Relaxed crystal structures

Ni3ZrO5 (P4/mmm), relaxed in r2SCAN+U:
{"group": "P4/mmm", "cell": {"a": 2.884, "c": 10.543}, "sites": [["Ni", "1a", 0, 0, 0], ["Ni", "2h", 0.5, 0.5, 0.2032], ["Zr", "1b", 0, 0, 0.5], ["O", "1c", 0.5, 0.5, 0], ["O", "2g", 0, 0, 0.191], ["O", "2h", 0.5, 0.5, 0.3948]]}

Ni3ZrO5 (Cmcm), relaxed in r2SCAN+U:
{"group": "Cmcm", "cell": {"a": 2.982, "b": 9.708, "c": 12.259}, "sites": [["Ni", "4a", 0, 0, 0], ["Ni", "8f", 0, 0.2677, 0.1024], ["Zr", "4c", 0, 0.519, 0.25], ["O", "4c", 0, 0.1695, 0.25], ["O", "8f", 0, 0.3631, 0.5536], ["O", "8f", 0, 0.0832, 0.6484]]}

Ni3ZrO5 (Cm), relaxed in r2SCAN+U:
{"group": "Cm", "cell": {"a": 9.442, "b": 4.213, "c": 6.851, "beta": 135.23}, "sites": [["Zr", "2a", 0.19, 0, 0.81], ["Ni", "2a", 0.3586, 0, 0.5704], ["Ni", "2a", 0.5782, 0, 0.3794], ["Ni", "2a", 0.7627, 0, 0.1812], ["O", "2a", 0.4687, 0, -0.0205], ["O", "2a", 0.6536, 0, 0.7798], ["O", "2a", 0.8625, 0, 0.5558], ["O", "2a", 0.0771, 0, 0.4115], ["O", "2a", 0.2913, 0, 0.1995]]}

Ni3ZrO5 (Pmma), relaxed in r2SCAN+U:
{"group": "Pmma", "cell": {"a": 4.111, "b": 4.141, "c": 46.021}, "sites": [["Zr", "2e", 0.25, 0, 0.0282], ["Zr", "2f", 0.25, 0.5, 0.0843], ["Zr", "2f", 0.25, 0.5, -0.1407], ["Zr", "2e", 0.25, 0, -0.1955], ["O", "2e", 0.25, 0, -0.0181], ["O", "2f", 0.25, 0.5, 0.0381], ["O", "2e", 0.25, 0, 0.0743], ["O", "2f", 0.25, 0.5, -0.0945], ["O", "2f", 0.25, 0.5, 0.1305], ["O", "2e", 0.25, 0, -0.1501], ["O", "2f", 0.25, 0.5, -0.1872], ["O", "2e", 0.25, 0, 0.2028], ["Ni", "2e", 0.25, 0, 0.2468], ["Ni", "2f", 0.25, 0.5, -0.2488], ["O", "2e", 0.25, 0, -0.2451], ["O", "2f", 0.25, 0.5, 0.2501], ["Ni", "2e", 0.25, 0, -0.2936], ["Ni", "2f", 0.25, 0.5, 0.2939], ["O", "2e", 0.25, 0, 0.2938], ["O", "2f", 0.25, 0.5, -0.2935], ["Ni", "2e", 0.25, 0, 0.3395], ["Ni", "2f", 0.25, 0.5, -0.3396], ["O", "2e", 0.25, 0, -0.3393], ["O", "2f", 0.25, 0.5, 0.3399], ["Ni", "2e", 0.25, 0, -0.3854], ["Ni", "2f", 0.25, 0.5, 0.3854], ["O", "2e", 0.25, 0, 0.3854], ["O", "2f", 0.25, 0.5, -0.3854], ["Ni", "2e", 0.25, 0, 0.4312], ["Ni", "2f", 0.25, 0.5, -0.4312], ["O", "2e", 0.25, 0, -0.4312], ["O", "2f", 0.25, 0.5, 0.4313], ["Ni", "2e", 0.25, 0, -0.4771], ["Ni", "2f", 0.25, 0.5, 0.4771], ["O", "2e", 0.25, 0, 0.4771], ["O", "2f", 0.25, 0.5, -0.4771]]}

Ni3ZrO5 (P3), relaxed in r2SCAN+U:
{"group": "P3", "cell": {"a": 5.19, "c": 12.15}, "sites": [["Zr", "1a", 0, 0, 0.093], ["Ni", "1b", "1/3", "2/3", 0.1125], ["Ni", "1a", 0, 0, 0.3299], ["Zr", "1c", "2/3", "1/3", 0.2819], ["Zr", "1b", "1/3", "2/3", 0.491], ["Ni", "1c", "2/3", "1/3", 0.5134], ["O", "3d", 0.3184, -0.0238, -0.002], ["O", "3d", 0.6837, -0.007, 0.2042], ["O", "3d", 0.3598, 0.0222, 0.4033], ["O", "3d", 0.6412, -0.0059, 0.6076], ["Ni", "3d", 0.3239, 0.0002, 0.7019], ["O", "1a", 0, 0, 0.8034], ["O", "1b", "1/3", "2/3", 0.8019], ["O", "1c", "2/3", "1/3", 0.8032], ["Ni", "3d", 0.6587, 0.0035, 0.8993]]}

Ni3ZrO5 (P21/c), relaxed in r2SCAN+U:
{"group": "P2_1/c", "cell": {"a": 24.628, "b": 5.884, "c": 5.204, "beta": 88.39}, "sites": [["O", "4e", 0.0082, 0.1516, 0.3171], ["Zr", "4e", 0.054, 0.0738, 0.6416], ["O", "4e", 0.0991, 0.1445, 0.9629], ["O", "4e", 0.1087, 0.6441, 0.9616], ["Zr", "4e", 0.1533, 0.5694, 0.6288], ["O", "4e", 0.2116, 0.124, 0.2729], ["O", "4e", 0.2041, 0.644, 0.3035], ["Ni", "4e", 0.2561, 0.1275, 0.9371], ["Ni", "4e", 0.2556, 0.6208, 0.9542], ["O", "4e", 0.3053, 0.1243, 0.6056], ["O", "4e", 0.3046, 0.6258, 0.607], ["Ni", "4e", 0.3537, 0.1241, 0.2665], ["Ni", "4e", 0.3537, 0.6258, 0.2681], ["O", "4e", 0.4024, 0.125, 0.9281], ["O", "4e", 0.4025, 0.625, 0.9283], ["Ni", "4e", 0.4512, 0.125, 0.5891], ["Ni", "4e", 0.4513, 0.625, 0.5891], ["O", "4e", 0.5, 0.125, 0.25]]}

Ni3ZrO5 (Pca21), relaxed in r2SCAN+U:
{"group": "Pca2_1", "cell": {"a": 5.87, "b": 24.637, "c": 5.164}, "sites": [["O", "4a", 0.1451, 0.0048, 0.2548], ["Zr", "4a", 0.0658, 0.0504, 0.5819], ["O", "4a", 0.1482, 0.0961, 0.9071], ["O", "4a", 0.6454, 0.1059, 0.9136], ["Zr", "4a", 0.564, 0.1503, 0.5834], ["O", "4a", 0.1249, 0.2088, 0.2409], ["O", "4a", 0.6439, 0.2013, 0.2685], ["Ni", "4a", 0.1271, 0.2537, 0.9103], ["Ni", "4a", 0.6209, 0.2528, 0.9274], ["O", "4a", 0.1243, 0.303, 0.585], ["O", "4a", 0.6258, 0.3021, 0.5866], ["Ni", "4a", 0.124, 0.3515, 0.2524], ["Ni", "4a", 0.6259, 0.3514, 0.2539], ["O", "4a", 0.125, 0.4004, 0.9203], ["O", "4a", 0.625, 0.4005, 0.9206], ["Ni", "4a", 0.125, 0.4493, 0.5879], ["Ni", "4a", 0.625, 0.4493, 0.5878], ["O", "4a", 0.125, 0.5, 0.255]]}

Ni3ZrO5 (P-1), relaxed in r2SCAN+U:
{"group": "P-1", "cell": {"a": 24.426, "b": 5.928, "c": 5.165, "alpha": 90.37, "beta": 90.04, "gamma": 90.97}, "sites": [["Zr", "2i", -0.0003, 0.1793, 0.261], ["O", "2i", 0.0477, 0.1035, 0.5779], ["O", "2i", 0.0435, 0.8924, 0.0794], ["O", "2i", 0.0558, 0.6012, 0.5844], ["O", "2i", 0.0554, 0.3865, 0.0792], ["Zr", "2i", 0.0945, 0.676, 0.2403], ["Zr", "2i", 0.1071, 0.3196, 0.7598], ["O", "2i", 0.15, 0.594, 0.9463], ["O", "2i", 0.1508, 0.3732, 0.4184], ["O", "2i", 0.1548, 0.0908, 0.9218], ["O", "2i", 0.1587, 0.848, 0.4129], ["Zr", "2i", 0.2003, 0.1284, 0.2596], ["Ni", "2i", 0.2004, 0.8343, 0.7546], ["Ni", "2i", 0.2082, 0.6041, 0.2588], ["O", "2i", 0.2541, 0.0958, 0.5746], ["O", "2i", 0.2564, 0.6219, 0.5776], ["O", "2i", 0.2561, 0.3589, 0.1024], ["O", "2i", 0.2519, 0.8621, 0.0778], ["Ni", "2i", 0.3024, 0.1128, 0.9095], ["Ni", "2i", 0.302, 0.6098, 0.9116], ["Ni", "2i", 0.3037, 0.3648, 0.4277], ["Ni", "2i", 0.3046, 0.8607, 0.4161], ["O", "2i", 0.3523, 0.1159, 0.2473], ["O", "2i", 0.3529, 0.6149, 0.248], ["O", "2i", 0.3523, 0.3646, 0.7524], ["O", "2i", 0.3526, 0.8657, 0.7527], ["Ni", "2i", 0.4018, 0.1183, 0.583], ["Ni", "2i", 0.4018, 0.6189, 0.5836], ["Ni", "2i", 0.4015, 0.3684, 0.0839], ["Ni", "2i", 0.4016, 0.8686, 0.083], ["O", "2i", 0.4509, 0.122, 0.9161], ["O", "2i", 0.4509, 0.6216, 0.9161], ["O", "2i", 0.4507, 0.3717, 0.4174], ["O", "2i", 0.4508, 0.8718, 0.4171], ["Ni", "2i", 0.5, 0.125, 0.2498], ["Ni", "2i", 0.4999, 0.625, 0.2498]]}

Ni3ZrO5 (P-1), relaxed in r2SCAN+U:
{"group": "P-1", "cell": {"a": 24.931, "b": 5.695, "c": 5.134, "alpha": 90.13, "beta": 89.94, "gamma": 94.37}, "sites": [["O", "2i", 0.0098, 0.3707, 0.7017], ["O", "2i", 0.01, 0.8704, 0.7981], ["Zr", "2i", 0.0549, 0.1936, -0.0417], ["Zr", "2i", 0.0552, 0.6921, 0.5411], ["O", "2i", 0.0941, 0.4213, 0.2473], ["O", "2i", 0.0943, 0.9206, 0.2534], ["O", "2i", 0.1089, 0.4923, 0.753], ["O", "2i", 0.109, -0.0058, 0.748], ["Zr", "2i", 0.1485, 0.7204, 0.0324], ["Zr", "2i", 0.1473, 0.2176, 0.4646], ["O", "2i", 0.2003, 0.5219, 0.2428], ["O", "2i", 0.1998, 0.0228, 0.241], ["O", "2i", 0.2092, 0.2765, 0.7124], ["O", "2i", 0.2069, 0.7753, 0.7628], ["Ni", "2i", 0.2519, 0.0465, 0.9079], ["Ni", "2i", 0.253, 0.5349, 0.9052], ["Ni", "2i", 0.257, 0.2938, 0.3984], ["Ni", "2i", 0.2495, 0.7901, 0.4193], ["O", "2i", 0.3028, 0.0563, 0.574], ["O", "2i", 0.3031, 0.5606, 0.5737], ["O", "2i", 0.3033, 0.3082, 0.0726], ["O", "2i", 0.3009, 0.8073, 0.0819], ["Ni", "2i", 0.3518, 0.0719, 0.2439], ["Ni", "2i", 0.3521, 0.5778, 0.2438], ["Ni", "2i", 0.3523, 0.3246, 0.7428], ["Ni", "2i", 0.3514, 0.8251, 0.7458], ["O", "2i", 0.4012, 0.091, 0.9128], ["O", "2i", 0.4012, 0.5921, 0.9125], ["O", "2i", 0.4012, 0.3415, 0.4118], ["O", "2i", 0.4015, 0.8417, 0.4137], ["Ni", "2i", 0.4506, 0.1082, 0.5813], ["Ni", "2i", 0.4506, 0.6083, 0.5813], ["Ni", "2i", 0.4506, 0.3583, 0.0814], ["Ni", "2i", 0.4507, 0.8583, 0.0813], ["O", "2i", 0.5, 0.125, 0.2499], ["O", "2i", 0.5001, 0.625, 0.2498]]}

Ni3ZrO5 (P21/c), relaxed in r2SCAN+U:
{"group": "P2_1/c", "cell": {"a": 24.907, "b": 5.673, "c": 5.174, "beta": 95.77}, "sites": [["O", "4e", 0.0136, 0.3494, 0.3249], ["Zr", "4e", 0.0552, 0.0549, 0.2062], ["O", "4e", 0.0949, 0.7941, 0.4565], ["O", "4e", 0.1095, 0.2681, 0.4872], ["Zr", "4e", 0.1467, 0.9629, 0.7498], ["O", "4e", 0.196, 0.6437, 0.5945], ["O", "4e", 0.2108, 0.1225, 0.6377], ["Ni", "4e", 0.254, 0.1234, -0.0132], ["Ni", "4e", 0.251, 0.6253, -0.037], ["O", "4e", 0.3029, 0.123, 0.334], ["O", "4e", 0.3017, 0.6275, 0.3291], ["Ni", "4e", 0.3517, 0.1237, 0.6867], ["Ni", "4e", 0.3518, 0.6261, 0.6855], ["O", "4e", 0.401, 0.125, 0.0407], ["O", "4e", 0.4013, 0.625, 0.0407], ["Ni", "4e", 0.4505, 0.1251, 0.3953], ["Ni", "4e", 0.4506, 0.6249, 0.3954], ["O", "4e", 0.5, 0.125, 0.7499]]}

Ni3ZrO5 (Pc), relaxed in r2SCAN+U:
{"group": "Pc", "cell": {"a": 24.568, "b": 5.878, "c": 5.166, "beta": 90.13}, "sites": [["O", "2a", 0.0048, 0.1052, 0.255], ["Zr", "2a", 0.0506, 0.1838, 0.5825], ["O", "2a", 0.0962, 0.1022, 0.9087], ["O", "2a", 0.106, 0.6048, 0.9148], ["Zr", "2a", 0.1506, 0.6855, 0.585], ["O", "2a", 0.2092, 0.1253, 0.2427], ["O", "2a", 0.2017, 0.606, 0.2704], ["Ni", "2a", 0.2542, 0.1228, 0.9126], ["Ni", "2a", 0.2534, 0.6291, 0.9295], ["O", "2a", 0.3035, 0.1257, 0.5878], ["O", "2a", 0.3027, 0.6243, 0.5893], ["Ni", "2a", 0.3523, 0.1259, 0.2556], ["Ni", "2a", 0.3522, 0.6241, 0.2571], ["O", "2a", 0.4011, 0.125, 0.9239], ["O", "2a", 0.4012, 0.625, 0.9243], ["Ni", "2a", 0.4503, 0.125, 0.5918], ["Ni", "2a", 0.4503, 0.625, 0.5918], ["O", "2a", 0.4993, 0.1249, 0.2596], ["O", "2a", 0.4992, 0.6251, 0.2596], ["Ni", "2a", 0.5485, 0.1252, 0.9273], ["Ni", "2a", 0.5484, 0.6249, 0.9274], ["O", "2a", 0.5975, 0.1256, 0.5959], ["O", "2a", 0.5973, 0.6242, 0.5943], ["Ni", "2a", 0.646, 0.1272, 0.2635], ["Ni", "2a", 0.6471, 0.6223, 0.2622], ["O", "2a", 0.6947, 0.1273, 0.9343], ["O", "2a", 0.6963, 0.6251, 0.9267], ["Ni", "2a", 0.7407, 0.1211, 0.6014], ["Ni", "2a", 0.7494, 0.6292, 0.5962], ["O", "2a", 0.7908, 0.6318, 0.2537], ["O", "2a", 0.7962, 0.1079, 0.2803], ["Zr", "2a", 0.8498, 0.1889, 0.5828], ["O", "2a", 0.8938, 0.1025, 0.9149], ["O", "2a", 0.9032, 0.5984, 0.9027], ["Zr", "2a", 0.9495, 0.6847, 0.5806], ["O", "2a", 0.9949, 0.6057, 0.2534]]}
